Relaxed structures: Imma BaAg2(011) on Fd-3m Pd13Te3(111)

5 cells of BaAg2(011) on 2 of Pd13Te3(111), with [31-1] along [10-1]; the film is strained by +3.3% and −4.9% in the plane and +1.5% along its normal. The learned potential PET-MAD placed the film on the substrate, for up to three pairs of terminations. DFT then relaxed up to 6 Å on each side of the interface, with the rest of the substrate held and the rest of the film rigid, and the same atoms of each slab alone.

The interface (40 Ag, 20 Ba, 104 Pd and 24 Te atoms), relaxed in r2SCAN+rVV10:
188
Lattice="9.0118 0 0 0 15.6089 0 0 0 38.4" pbc="T T F"
Pd 0 2.679 6.892
Pd 2.201 6.478 6.895
Pd 6.82 6.479 6.892
Pd 4.506 10.483 6.892
Pd 2.314 14.284 6.892
Pd 6.707 14.282 6.895
Te 4.511 0.044 7.492
Te 2.29 3.887 7.492
Te 6.726 3.892 7.495
Te 0.005 7.848 7.492
Te 2.22 11.697 7.495
Te 6.796 11.691 7.492
Pd 0.005 0.01 7.659
Pd 4.511 7.814 7.659
Pd 2.326 1.345 8.259
Pd 6.694 1.346 8.259
Pd 4.505 5.132 8.263
Pd 2.189 9.15 8.259
Pd 6.832 9.15 8.259
Pd -0.001 12.937 8.263
Pd 0.002 5.209 8.382
Pd 4.508 13.014 8.382
Pd 0.004 2.399 9.492
Pd 4.511 2.604 9.469
Pd 2.43 6.611 9.496
Pd 6.583 6.608 9.494
Pd 4.51 10.204 9.492
Pd 0.005 10.409 9.469
Pd 2.077 14.412 9.494
Pd 6.936 14.415 9.496
Pd 2.161 3.959 10.12
Pd 6.859 3.959 10.124
Pd -0.001 7.697 10.122
Pd 2.353 11.764 10.124
Pd 6.667 11.764 10.12
Pd 4.505 15.502 10.122
Te 0.001 0.001 10.28
Te 4.507 7.805 10.28
Pd 2.266 1.312 11.155
Pd 6.747 1.313 11.156
Te 0.002 5.202 11.159
Pd 4.508 5.191 11.158
Pd 2.241 9.117 11.156
Pd 6.772 9.116 11.155
Pd 0.002 12.995 11.158
Te 4.508 13.006 11.159
Te 4.506 2.601 12.081
Te 0 10.406 12.081
Pd 0 2.734 12.175
Pd 2.138 6.437 12.175
Pd 6.874 6.437 12.175
Pd 4.506 10.539 12.175
Pd 2.368 14.242 12.175
Pd 6.644 14.242 12.175
Pd 0 0 12.769
Pd 4.506 7.804 12.769
Pd 4.506 0.218 12.924
Pd 2.442 3.793 12.924
Pd 6.57 3.793 12.924
Pd 0 8.023 12.924
Pd 2.064 11.598 12.924
Pd 6.948 11.598 12.924
Pd 0 5.203 13.921
Pd 4.506 13.007 13.921
Pd 2.138 1.234 14.014
Pd 6.874 1.234 14.014
Pd 4.506 5.336 14.014
Pd 2.368 9.039 14.014
Pd 6.644 9.039 14.014
Pd 0 13.14 14.014
Te 0 2.601 14.84
Pd 4.506 2.601 14.84
Te 2.253 6.504 14.84
Te 6.759 6.504 14.84
Pd 0 10.406 14.84
Te 4.506 10.406 14.84
Te 2.253 14.308 14.84
Te 6.759 14.308 14.84
Pd 6.692 11.764 15.599
Pd 2.088 4.005 15.664
Pd 6.9 4.003 15.713
Pd -0.001 7.604 15.676
Pd 2.357 11.791 15.682
Pd 4.489 15.492 15.695
Pd 4.508 7.764 15.779
Pd 0.016 15.597 15.774
Pd 2.501 1.499 16.696
Pd 4.477 4.801 16.724
Pd 2.058 9.198 16.697
Pd 6.938 9.163 16.713
Pd 6.338 1.549 16.779
Pd 0.029 12.889 16.814
Pd 4.551 13.015 16.838
Pd 0.002 5.178 17.13
Pd 8.925 2.411 17.402
Pd 4.482 10.277 17.413
Pd 6.563 6.493 17.49
Pd 2.411 6.557 17.496
Te 9.007 10.434 17.485
Pd 2.269 14.435 17.516
Pd 6.868 14.528 17.51
Te 4.341 2.6 18.126
Pd 6.732 11.84 18.308
Pd 2.118 3.907 18.51
Pd 8.979 7.855 18.502
Pd 6.644 3.852 18.633
Te 4.525 7.85 18.573
Pd 2.31 11.766 18.61
Te 0.133 15.598 18.56
Pd 4.632 15.555 18.754
Pd 2.247 9.036 19.407
Pd 6.795 9.357 19.438
Te 4.519 13.002 19.375
Pd 2.282 1.207 19.465
Pd 7.051 1.168 19.463
Pd 4.343 5.274 19.46
Pd 8.675 13.311 19.596
Te 8.474 5.488 19.652
Pd 9.007 2.962 20.001
Pd 0.143 10.713 20.03
Pd 4.458 10.418 20.137
Pd 1.853 6.237 20.156
Pd 6.483 6.931 20.329
Pd 2.164 13.992 20.391
Pd 4.908 2.317 20.651
Pd 6.744 11.647 20.998
Pd 3.883 7.682 21.148
Pd 0.327 0.451 21.314
Ba 6.597 14.726 21.721
Ag 3.506 0.218 21.798
Ba 0.084 8.499 21.897
Ba 1.987 3.088 21.978
Ag 7.406 2.423 22.091
Ag 0.1 12.359 22.224
Ba 5.484 5.178 22.276
Ag 5.864 9.146 22.251
Ba 3.307 11.766 22.322
Ag 2.336 6.115 22.866
Ag 1.487 14.517 23.193
Ag 8.686 5.185 23.325
Ag 5.002 1.966 23.398
Ag 3.237 8.586 23.57
Ag 6.83 11.39 23.613
Ag 8.78 1.073 24.133
Ag 6.928 7.391 24.419
Ag 1.415 10.482 24.608
Ag 5.193 13.536 24.649
Ag 3.419 4.129 24.741
Ag 6.326 0.4 25.504
Ag 0.85 3.417 25.52
Ag 4.439 6.648 25.519
Ba 2.98 0.641 25.578
Ag 8 9.728 25.612
Ag 2.64 12.882 25.559
Ba 8.453 13.296 25.631
Ba 6.683 3.783 25.662
Ba 1.126 6.958 25.75
Ba 4.8 10.092 25.804
Ba 8.683 1.159 28.049
Ba 3.276 4.281 28.049
Ba 6.881 7.403 28.049
Ba 1.474 10.525 28.049
Ba 5.079 13.646 28.049
Ag 5.41 1.496 28.14
Ag 0.002 4.618 28.14
Ag 3.607 7.739 28.14
Ag 7.212 10.861 28.14
Ag 1.805 13.983 28.14
Ag 2.919 0.768 29.182
Ag 6.524 3.889 29.182
Ag 1.117 7.011 29.182
Ag 4.722 10.133 29.182
Ag 8.326 13.255 29.182
Ag 1.392 2.808 30.465
Ag 4.997 5.93 30.465
Ag 8.602 9.052 30.465
Ag 3.195 12.174 30.465
Ag 6.799 15.296 30.465
Ag 7.829 2.168 31.096
Ag 2.422 5.29 31.096
Ag 6.027 8.412 31.096
Ag 0.62 11.534 31.096
Ag 4.225 14.655 31.096
Ba 4.59 2.448 31.566
Ba 8.195 5.57 31.566
Ba 2.788 8.691 31.566
Ba 6.393 11.813 31.566
Ba 0.986 14.935 31.566

The strained slab of Imma BaAg2(011) alone (40 Ag and 20 Ba atoms), relaxed in r2SCAN+rVV10:
60
Lattice="9.0118 0 0 0 15.6089 0 0 0 22.4" pbc="T T F"
Ba 1.679 2.545 6.5
Ba 5.284 5.667 6.5
Ba 8.888 8.789 6.5
Ba 3.481 11.91 6.5
Ba 7.086 15.032 6.5
Ag 7.45 2.824 6.971
Ag 2.043 5.946 6.971
Ag 5.648 9.068 6.971
Ag 0.241 12.189 6.971
Ag 3.845 15.311 6.971
Ag 4.878 2.186 7.6
Ag 8.482 5.307 7.6
Ag 3.075 8.429 7.6
Ag 6.68 11.551 7.6
Ag 1.273 14.673 7.6
Ag 8.764 1.106 8.878
Ag 3.357 4.228 8.878
Ag 6.962 7.35 8.878
Ag 1.555 10.471 8.878
Ag 5.16 13.593 8.878
Ag 6.271 0.38 9.93
Ag 0.864 3.502 9.93
Ag 4.468 6.624 9.93
Ag 8.073 9.746 9.93
Ag 2.666 12.868 9.93
Ba 2.995 0.703 10.02
Ba 6.599 3.825 10.02
Ba 1.192 6.946 10.02
Ba 4.797 10.068 10.02
Ba 8.402 13.19 10.02
Ba 8.644 1.205 12.383
Ba 3.237 4.327 12.383
Ba 6.842 7.448 12.383
Ba 1.435 10.57 12.383
Ba 5.039 13.692 12.383
Ag 5.37 1.541 12.475
Ag 8.975 4.663 12.475
Ag 3.568 7.785 12.475
Ag 7.173 10.906 12.475
Ag 1.766 14.028 12.475
Ag 2.88 0.813 13.516
Ag 6.485 3.935 13.516
Ag 1.078 7.056 13.516
Ag 4.683 10.178 13.516
Ag 8.287 13.3 13.516
Ag 1.353 2.854 14.8
Ag 4.958 5.976 14.8
Ag 8.562 9.097 14.8
Ag 3.155 12.219 14.8
Ag 6.76 15.341 14.8
Ag 7.79 2.214 15.43
Ag 2.383 5.335 15.43
Ag 5.988 8.457 15.43
Ag 0.581 11.579 15.43
Ag 4.186 14.701 15.43
Ba 4.551 2.493 15.9
Ba 8.156 5.615 15.9
Ba 2.749 8.737 15.9
Ba 6.354 11.859 15.9
Ba 0.947 14.98 15.9

The interface (40 Ag, 20 Ba, 104 Pd and 24 Te atoms), relaxed in r2SCAN+rVV10:
188
Lattice="9.0118 0 0 0 15.6089 0 0 0 38.4" pbc="T T F"
Pd 0.006 2.636 6.957
Pd 4.512 2.606 6.952
Pd 2.244 6.498 6.957
Pd 6.784 6.501 6.96
Pd 0.006 10.411 6.952
Pd 4.512 10.44 6.957
Pd 2.278 14.305 6.96
Pd 6.75 14.302 6.957
Te 2.255 3.911 7.443
Te 6.771 3.914 7.439
Te 0.009 7.799 7.439
Te 2.265 11.718 7.439
Te 6.761 11.715 7.443
Te 4.515 15.604 7.439
Pd 0.005 0.01 7.73
Pd 4.511 7.815 7.73
Pd 2.339 1.351 8.295
Pd 6.684 1.353 8.299
Pd 4.511 5.118 8.298
Pd 2.178 9.158 8.299
Pd 6.845 9.155 8.295
Pd 0.005 12.922 8.298
Pd 0.005 5.207 8.469
Pd 4.511 13.012 8.469
Pd 0.005 2.393 9.56
Pd 4.508 2.604 9.632
Pd 2.438 6.613 9.563
Pd 6.581 6.61 9.563
Pd 4.511 10.197 9.56
Pd 0.002 10.409 9.632
Pd 2.075 14.415 9.563
Pd 6.944 14.417 9.563
Pd 2.164 3.959 10.118
Pd 6.854 3.956 10.117
Pd 0.003 7.702 10.116
Pd 2.348 11.761 10.117
Pd 6.67 11.763 10.118
Pd 4.509 15.506 10.116
Te 0.004 0 10.344
Te 4.51 7.805 10.344
Pd 2.267 1.31 11.215
Pd 6.749 1.312 11.216
Te 0.001 5.203 11.206
Pd 4.508 5.191 11.217
Pd 2.243 9.117 11.216
Pd 6.772 9.114 11.215
Pd 0.002 12.995 11.217
Te 4.507 13.008 11.206
Te 4.506 2.601 12.144
Te 0 10.406 12.144
Pd 0 2.734 12.238
Pd 2.138 6.437 12.238
Pd 6.874 6.437 12.238
Pd 4.506 10.539 12.238
Pd 2.368 14.242 12.238
Pd 6.644 14.242 12.238
Pd 0 0 12.832
Pd 4.506 7.804 12.832
Pd 4.506 0.218 12.987
Pd 2.442 3.793 12.987
Pd 6.57 3.793 12.987
Pd 0 8.023 12.987
Pd 2.064 11.598 12.987
Pd 6.948 11.598 12.987
Pd 0 5.203 13.984
Pd 4.506 13.007 13.984
Pd 2.138 1.234 14.078
Pd 6.874 1.234 14.078
Pd 4.506 5.336 14.078
Pd 2.368 9.039 14.078
Pd 6.644 9.039 14.078
Pd 0 13.14 14.078
Te 0 2.601 14.903
Pd 4.506 2.601 14.903
Te 2.253 6.504 14.903
Te 6.759 6.504 14.903
Pd 0 10.406 14.903
Te 4.506 10.406 14.903
Te 2.253 14.308 14.903
Te 6.759 14.308 14.903
Pd 2.09 4 15.712
Pd 0.009 7.609 15.734
Pd 2.357 11.778 15.667
Pd 6.697 11.767 15.697
Pd 4.465 15.468 15.713
Pd 6.91 3.991 15.801
Pd 4.502 7.808 15.775
Pd 0.002 15.592 15.879
Pd 6.536 1.35 16.771
Pd 4.478 5.091 16.84
Pd 1.797 9.407 16.822
Pd 7.32 9.426 16.849
Pd 2.334 1.367 16.883
Pd 0.041 12.448 16.907
Pd 4.537 12.942 16.864
Pd 9 5.181 17.308
Te 4.442 2.637 17.53
Pd 2.285 6.674 17.48
Pd 6.709 6.694 17.483
Pd 4.644 10.139 17.502
Pd 6.976 14.238 17.53
Pd 2.131 14.294 17.502
Pd 8.853 2.482 17.59
Pd 2.201 3.792 18.424
Pd 4.74 0.088 18.518
Te 4.485 7.626 18.523
Pd 2.559 11.721 18.491
Pd 0.056 7.908 18.562
Te 8.956 15.546 18.645
Pd 6.389 4.025 18.677
Te 0.178 10.504 18.71
Pd 6.795 11.642 18.657
Te 4.768 13.166 19.353
Pd 2.502 8.939 19.476
Pd 6.643 8.898 19.46
Pd 6.908 1.472 19.565
Pd 0.517 13.207 19.647
Pd 3.992 5.327 19.701
Pd 1.538 1.623 19.803
Pd 1.318 5.831 19.857
Te 7.707 6.07 19.902
Pd 4.101 2.395 20.126
Pd 2.724 14.929 20.119
Pd 8.707 3.59 20.151
Pd 4.486 10.66 20.227
Pd 7.026 14.077 20.409
Pd 1.55 10.965 21.018
Pd 4.612 7.956 21.12
Ag 5.24 0.294 21.45
Ag 2.14 3.839 21.583
Ba 7.041 10.629 21.884
Ba 5.554 4.143 21.989
Ba 1.476 7.574 22.038
Ba 8.551 1.018 22.076
Ag 0.009 13.175 22.317
Ba 3.223 13.263 22.305
Ag 2.828 1.204 22.424
Ag 7.042 7.222 22.447
Ag 3.676 10.008 22.741
Ag 8.809 4.647 22.992
Ag 6.476 13.923 23.123
Ag 1.087 10.823 23.622
Ag 4.605 7.53 23.718
Ag 3.028 5.292 24.108
Ag 1.371 15.012 24.413
Ag 8.492 8.665 24.5
Ag 7.03 2.7 24.611
Ag 5.02 11.88 24.579
Ba 4.666 15.598 25.318
Ba 1.231 2.814 25.419
Ag 0.757 6.269 25.421
Ag 6.009 9.418 25.462
Ag 7.943 0.164 25.566
Ag 4.462 3.338 25.564
Ba 6.576 5.952 25.631
Ba 8.169 12.364 25.643
Ag 2.481 12.624 25.591
Ba 2.746 9.115 25.801
Ba 6.74 2.446 27.978
Ba 3.135 5.568 27.978
Ba 8.542 8.69 27.978
Ba 4.937 11.811 27.978
Ba 1.333 14.933 27.978
Ag 3.466 2.11 28.069
Ag 8.873 5.231 28.069
Ag 5.268 8.353 28.069
Ag 1.664 11.475 28.069
Ag 7.071 14.597 28.069
Ag 0.976 2.838 29.11
Ag 6.383 5.96 29.11
Ag 2.778 9.081 29.11
Ag 8.185 12.203 29.11
Ag 4.581 15.325 29.11
Ag 8.46 0.797 30.394
Ag 4.856 3.919 30.394
Ag 1.251 7.041 30.394
Ag 6.658 10.162 30.394
Ag 3.054 13.284 30.394
Ag 5.886 1.437 31.024
Ag 2.281 4.559 31.024
Ag 7.688 7.681 31.024
Ag 4.083 10.802 31.024
Ag 0.479 13.924 31.024
Ba 2.647 1.158 31.494
Ba 8.054 4.279 31.494
Ba 4.449 7.401 31.494
Ba 0.845 10.523 31.494
Ba 6.252 13.645 31.494

The interface (40 Ag, 20 Ba, 104 Pd and 24 Te atoms), relaxed in r2SCAN+rVV10:
188
Lattice="9.0118 0 0 0 15.6089 0 0 0 38.4" pbc="T T F"
Pd 0.009 0.009 6.878
Pd 2.152 3.972 6.869
Pd 6.869 3.969 6.869
Pd 0.007 7.681 6.87
Pd 4.515 7.814 6.878
Pd 2.363 11.773 6.869
Pd 6.658 11.776 6.869
Pd 4.513 15.486 6.87
Te 0.003 5.204 7.401
Te 4.509 13.008 7.401
Pd 2.34 1.354 7.529
Pd 6.685 1.353 7.531
Pd 4.511 5.117 7.527
Pd 2.18 9.157 7.531
Pd 6.846 9.158 7.529
Pd 0.005 12.921 7.527
Te 4.511 2.607 8.159
Te 0.005 10.412 8.159
Pd 0.005 2.599 8.355
Pd 2.263 6.513 8.354
Pd 6.76 6.513 8.352
Pd 4.511 10.403 8.355
Pd 2.254 14.318 8.352
Pd 6.769 14.317 8.354
Te 4.507 7.802 9.358
Te 0.002 15.606 9.358
Pd 4.509 0.141 9.514
Pd 2.373 3.837 9.513
Pd 6.643 3.836 9.513
Pd 0.003 7.946 9.514
Pd 2.137 11.64 9.513
Pd 6.879 11.641 9.513
Pd 0.003 5.205 9.938
Pd 4.508 13.009 9.938
Pd 2.056 1.187 10.241
Pd 6.962 1.188 10.243
Pd 4.509 5.431 10.241
Pd 2.456 8.992 10.243
Pd 6.562 8.991 10.241
Pd 0.003 13.236 10.241
Pd 4.508 2.605 11.091
Pd 0.002 10.41 11.091
Pd 0.002 2.76 11.271
Pd 2.116 6.426 11.271
Pd 6.896 6.426 11.271
Pd 4.508 10.564 11.271
Pd 2.39 14.231 11.271
Pd 6.622 14.231 11.271
Pd 0 0 12.103
Te 4.506 0 12.103
Te 2.253 3.902 12.103
Te 6.759 3.902 12.103
Te 0 7.804 12.103
Pd 4.506 7.804 12.103
Te 2.253 11.707 12.103
Te 6.759 11.707 12.103
Pd 2.368 1.367 12.929
Pd 6.644 1.367 12.929
Pd 4.506 5.07 12.929
Pd 2.138 9.172 12.929
Pd 6.874 9.172 12.929
Pd 0 12.874 12.929
Pd 0 5.203 13.023
Pd 4.506 13.007 13.023
Pd 0 2.383 14.02
Pd 2.442 6.613 14.02
Pd 6.57 6.613 14.02
Pd 4.506 10.188 14.02
Pd 2.064 14.417 14.02
Pd 6.948 14.417 14.02
Pd 4.506 2.601 14.175
Pd 0 10.406 14.175
Pd 2.138 3.969 14.769
Pd 6.874 3.969 14.769
Pd 0 7.672 14.769
Pd 2.368 11.773 14.769
Pd 6.644 11.773 14.769
Pd 4.506 15.476 14.769
Te 0 0 14.863
Te 4.506 7.804 14.863
Pd 6.747 9.092 15.738
Pd 6.785 1.248 15.793
Pd 2.256 1.342 15.759
Pd 4.551 5.24 15.809
Te 9.01 5.18 15.767
Pd 2.3 9.117 15.758
Te 4.481 12.984 15.755
Pd 0.013 13.062 15.774
Pd 2.368 14.328 16.645
Te 4.546 2.639 16.704
Pd 2.157 6.433 16.73
Pd 0.023 2.678 16.812
Pd 6.992 6.538 16.843
Pd 4.499 10.535 16.777
Te 8.605 10.656 16.778
Pd 6.591 14.154 16.767
Pd 6.629 3.884 17.415
Pd 4.559 7.794 17.368
Pd 0.187 8.231 17.407
Pd 4.485 0.246 17.535
Pd 1.93 11.594 17.504
Pd 8.867 15.472 17.481
Pd 2.467 3.782 17.573
Pd 6.691 11.744 18.102
Pd 4.188 13.033 18.41
Pd 0.138 5.15 18.498
Pd 2.012 1.174 18.592
Pd 6.842 9.007 18.631
Pd 6.784 1.431 18.651
Pd 4.592 5.288 18.693
Pd 2.463 9.123 18.701
Te 1.617 13.959 19.047
Te 2.321 6.557 19.309
Te 4.629 10.435 19.407
Pd 0.14 10.505 19.432
Te 6.304 14.597 19.375
Pd 4.257 2.502 19.53
Te 0.018 2.615 19.463
Te 6.976 6.486 19.497
Pd 8.328 13.053 19.926
Pd 6.658 3.813 20.07
Pd 4.774 7.801 20.084
Pd 0.132 7.868 20.134
Pd 3.738 15.351 20.152
Pd 2.291 4.184 20.395
Pd 2.442 11.581 20.395
Pd 8.784 0.161 20.451
Pd 5.006 12.973 21.034
Ag 2.139 1.673 21.536
Ag 4.761 5.121 21.509
Ba 7.082 10.594 21.712
Ba 5.556 1.427 22.059
Ba 8.671 4.695 22.185
Ba 2.905 8.019 22.299
Ba 1.912 14.005 22.372
Ag 7.499 14.128 22.384
Ag 6.148 7.325 22.643
Ag 1.105 10.703 22.724
Ag 3.889 11.158 22.731
Ag 8.801 7.922 22.807
Ag 8.787 1.023 23.128
Ag 2.93 3.948 23.128
Ag 5.116 13.499 23.659
Ag 5.187 9.317 24.5
Ag 8.69 12.464 24.48
Ag 1.598 6.108 24.626
Ag 7.201 2.927 24.666
Ag 3.55 15.584 24.722
Ba 4.962 5.745 25.372
Ag 4.611 2.401 25.57
Ba 1.354 2.607 25.649
Ag 6.259 11.711 25.616
Ag 1.004 14.779 25.641
Ag 8.193 5.387 25.735
Ba 8.455 8.962 25.694
Ba 2.941 11.913 25.715
Ba 6.816 15.226 25.707
Ag 2.802 8.45 25.766
Ba 3.356 0.02 28.08
Ba 6.96 3.142 28.08
Ba 1.553 6.263 28.08
Ba 5.158 9.385 28.08
Ba 8.763 12.507 28.08
Ag 0.082 0.356 28.172
Ag 3.687 3.478 28.172
Ag 7.291 6.6 28.172
Ag 1.884 9.722 28.172
Ag 5.489 12.844 28.172
Ag 1.197 2.75 29.213
Ag 4.801 5.872 29.213
Ag 8.406 8.993 29.213
Ag 2.999 12.115 29.213
Ag 6.604 15.237 29.213
Ag 5.076 1.669 30.497
Ag 8.681 4.791 30.497
Ag 3.274 7.912 30.497
Ag 6.879 11.034 30.497
Ag 1.472 14.156 30.497
Ag 2.502 1.029 31.127
Ag 6.106 4.151 31.127
Ag 0.7 7.272 31.127
Ag 4.304 10.394 31.127
Ag 7.909 13.516 31.127
Ba 8.275 1.308 31.597
Ba 2.868 4.43 31.597
Ba 6.473 7.552 31.597
Ba 1.065 10.674 31.597
Ba 4.67 13.796 31.597
